Relaxed structures: Fm-3m NbN(100) on Pmmn Cu3Sn(001)

7 cells of NbN(100) on 3 of Cu3Sn(001), with [013] along [110]; the film is strained by +4.5% and −1.2% in the plane and −0.3% along its normal. The learned potential PET-MAD placed the film on the substrate, for up to three pairs of terminations. DFT then relaxed up to 6 Å on each side of the interface, with the rest of the substrate held and the rest of the film rigid, and the same atoms of each slab alone.

The interface (54 Cu, 42 N, 42 Nb and 18 Sn atoms), relaxed in r2SCAN+rVV10:
156
Lattice="4.282 5.4595 0 -8.5639 5.4595 0 0 0 40.32" pbc="T T F"
Sn -6.424 5.46 7.133
Sn -2.142 5.46 7.133
Sn 2.14 5.46 7.133
Cu -2.141 2.728 7.536
Cu 2.141 2.729 7.536
Cu -2.141 8.188 7.536
Cu 0.002 1.388 8.056
Cu -4.282 4.071 8.059
Cu 0 4.071 8.059
Cu -4.28 6.847 8.056
Cu 0.002 6.847 8.056
Cu -4.282 9.53 8.059
Cu -6.423 4.147 9.579
Cu -2.141 4.147 9.579
Cu 2.141 4.147 9.579
Cu -6.423 6.771 9.58
Cu -2.141 6.771 9.58
Cu 2.141 6.772 9.58
Cu -0.001 0.001 10.201
Cu -4.283 5.46 10.201
Cu -0.001 5.46 10.201
Sn -4.28 2.73 10.434
Sn 0.002 2.73 10.434
Sn -4.28 8.189 10.434
Sn -6.423 5.459 11.938
Sn -2.141 5.46 11.938
Sn 2.141 5.46 11.938
Cu -2.141 2.73 12.124
Cu 2.141 2.73 12.124
Cu -2.141 8.189 12.124
Cu 0 1.378 12.816
Cu -4.282 4.081 12.816
Cu 0 4.081 12.816
Cu -4.282 6.838 12.816
Cu 0 6.838 12.816
Cu -4.282 9.541 12.816
Cu -6.423 4.108 14.302
Cu -2.141 4.108 14.302
Cu 2.141 4.108 14.302
Cu -6.423 6.811 14.302
Cu -2.141 6.811 14.302
Cu 2.141 6.811 14.302
Cu -0.008 0.004 15.003
Cu -4.269 5.454 14.976
Cu -0.003 5.463 14.984
Sn -4.267 2.721 15.197
Sn 0.013 2.735 15.23
Sn -4.307 8.194 15.195
Sn -6.418 5.49 16.69
Sn -2.128 5.463 16.71
Sn 2.122 5.458 16.721
Cu -2.117 8.184 16.896
Cu -2.159 2.747 16.997
Cu 2.136 2.732 17.205
Cu -4.274 4.131 17.509
Cu -4.243 6.84 17.498
Cu -4.264 9.589 17.516
Cu -0.027 1.37 17.558
Cu -0.038 4.106 17.614
Cu -0.012 6.772 17.624
Cu -2.14 9.541 19.082
Cu 2.076 4.288 19.197
Cu -6.427 6.581 19.191
Cu -2.122 6.798 19.211
Cu 2.118 6.833 19.18
Cu -2.118 4.265 19.253
Cu -4.269 5.5 19.705
Sn -4.365 8.173 19.74
Cu -4.299 10.894 19.697
Sn 0.031 2.708 19.837
Sn -4.256 2.822 19.763
Cu -0.017 5.487 19.959
N -0.248 6.119 22.078
Nb -2.18 5.309 22.244
Nb -2.927 2.052 22.305
Nb 1.085 4.17 22.33
N -7.008 4.717 22.337
N 2.696 5.529 22.302
N -6.411 7.854 22.266
Nb 0.246 1.196 22.365
Nb -5.425 6.027 22.353
N -3.394 7.048 22.441
Nb -1.427 8.03 22.352
Nb -4.565 9.16 22.405
N -1 3.185 22.48
N -3.963 3.992 22.476
Nb -0.381 6.357 24.285
N -2.125 5.131 24.434
N 0.184 1.349 24.522
N -2.757 1.83 24.453
N 0.845 4.335 24.456
Nb -7.144 4.856 24.535
Nb 2.823 5.357 24.488
N -5.164 5.83 24.499
Nb -6.406 7.796 24.458
N -1.561 8.318 24.502
Nb -1.127 3.201 24.56
Nb -3.854 3.84 24.565
Nb -3.318 6.991 24.616
N -4.517 8.887 24.559
Nb -2.839 2.168 26.643
N -0.237 6.203 26.58
Nb 0.426 1.047 26.687
N -0.907 3.248 26.741
N -4.095 4.062 26.739
Nb 1.066 4.394 26.693
N -7.009 4.513 26.689
Nb -2.221 5.36 26.672
N 2.671 5.809 26.66
Nb -5.429 5.994 26.702
N -3.573 7.214 26.746
N -6.525 7.913 26.65
Nb -1.53 8.048 26.689
Nb -4.804 9.236 26.72
N 0.269 1.227 28.845
N -2.79 2.007 28.845
Nb -0.955 3.176 28.845
Nb -4.013 3.956 28.845
N 0.88 4.346 28.845
Nb -7.072 4.736 28.845
N -2.178 5.126 28.845
Nb 2.716 5.516 28.845
N -5.237 5.906 28.845
Nb -0.343 6.296 28.845
Nb -3.402 7.076 28.845
Nb -6.46 7.856 28.845
N -1.566 8.246 28.845
N -4.625 9.026 28.845
N -0.959 3.188 30.999
N -4.017 3.968 30.999
N -7.076 4.747 30.999
N 2.712 5.527 30.999
N -0.347 6.307 30.999
N -3.405 7.087 30.999
N -6.464 7.867 30.999
Nb 0.265 1.237 31.17
Nb -2.793 2.017 31.17
Nb 0.877 4.356 31.17
Nb -2.182 5.136 31.17
Nb -5.24 5.916 31.17
Nb -1.57 8.256 31.17
Nb -4.628 9.036 31.17
Nb -0.952 3.181 33.085
Nb -4.01 3.961 33.085
Nb -7.069 4.741 33.085
Nb 2.719 5.521 33.085
Nb -0.34 6.301 33.085
Nb -3.399 7.081 33.085
Nb -6.457 7.86 33.085
N 0.273 1.233 33.359
N -2.786 2.013 33.359
N 0.885 4.353 33.359
N -2.174 5.133 33.359
N -5.232 5.912 33.359
N -1.562 8.252 33.359
N -4.621 9.032 33.359

The strained slab of Fm-3m NbN(100) alone (42 N and 42 Nb atoms), relaxed in r2SCAN+rVV10:
84
Lattice="4.282 5.4595 0 -8.5639 5.4595 0 0 0 25.6" pbc="T T F"
N -4.006 3.972 7.1
N -6.995 4.693 7.152
N -6.395 7.721 7.218
N -0.888 3.182 7.338
N 2.718 5.485 7.285
N -3.366 7.106 7.251
N -0.349 6.414 7.423
Nb 0.365 0.96 7.52
Nb -2.844 2.235 7.542
Nb -5.089 5.804 7.497
Nb -1.584 8.299 7.507
Nb -4.609 9.033 7.539
Nb 1.079 4.128 7.556
Nb -2.198 5.17 7.569
Nb -3.925 3.985 9.437
Nb -7.06 4.805 9.469
N -5.147 5.922 9.548
Nb -6.528 7.936 9.476
N 0.266 1.243 9.615
N -2.749 1.953 9.579
Nb -0.866 3.151 9.565
N 0.844 4.476 9.619
Nb 2.803 5.43 9.578
Nb -3.204 7.018 9.562
N -1.536 8.427 9.557
N -4.515 8.899 9.582
N -2.058 5.055 9.671
Nb -0.464 6.458 9.65
N -4.039 4.026 11.654
N -7.003 4.47 11.678
N -6.415 7.788 11.69
Nb 0.517 0.973 11.835
Nb -2.742 2.177 11.777
N -0.726 3.036 11.751
Nb 1.14 4.272 11.801
Nb -2.071 4.818 11.823
N 2.727 5.731 11.751
Nb -5.354 5.85 11.822
N -0.245 6.204 11.798
N -3.415 7.08 11.782
Nb -1.461 8.136 11.761
Nb -4.735 9.13 11.768
N 0.302 1.259 13.924
N -2.756 2.039 13.924
Nb -0.921 3.209 13.924
Nb -3.98 3.989 13.924
N 0.914 4.378 13.924
Nb -7.038 4.769 13.924
N -2.145 5.159 13.924
Nb 2.749 5.548 13.924
N -5.203 5.938 13.924
Nb -0.309 6.328 13.924
Nb -3.368 7.108 13.924
Nb -6.426 7.888 13.924
N -1.533 8.278 13.924
N -4.591 9.058 13.924
N -0.925 3.22 16.078
N -3.984 4 16.078
N -7.042 4.78 16.078
N 2.745 5.559 16.078
N -0.313 6.34 16.078
N -3.372 7.119 16.078
N -6.43 7.899 16.078
Nb 0.299 1.269 16.249
Nb -2.76 2.049 16.249
Nb 0.91 4.388 16.249
Nb -2.148 5.168 16.249
Nb -5.207 5.948 16.249
Nb -1.536 8.288 16.249
Nb -4.595 9.068 16.249
Nb -0.918 3.213 18.165
Nb -3.977 3.993 18.165
Nb -7.035 4.773 18.165
Nb 2.752 5.553 18.165
Nb -0.306 6.333 18.165
Nb -3.365 7.113 18.165
Nb -6.424 7.893 18.165
N 0.307 1.265 18.438
N -2.752 2.045 18.438
N 0.918 4.385 18.438
N -2.14 5.165 18.438
N -5.199 5.944 18.438
N -1.529 8.284 18.438
N -4.587 9.064 18.438
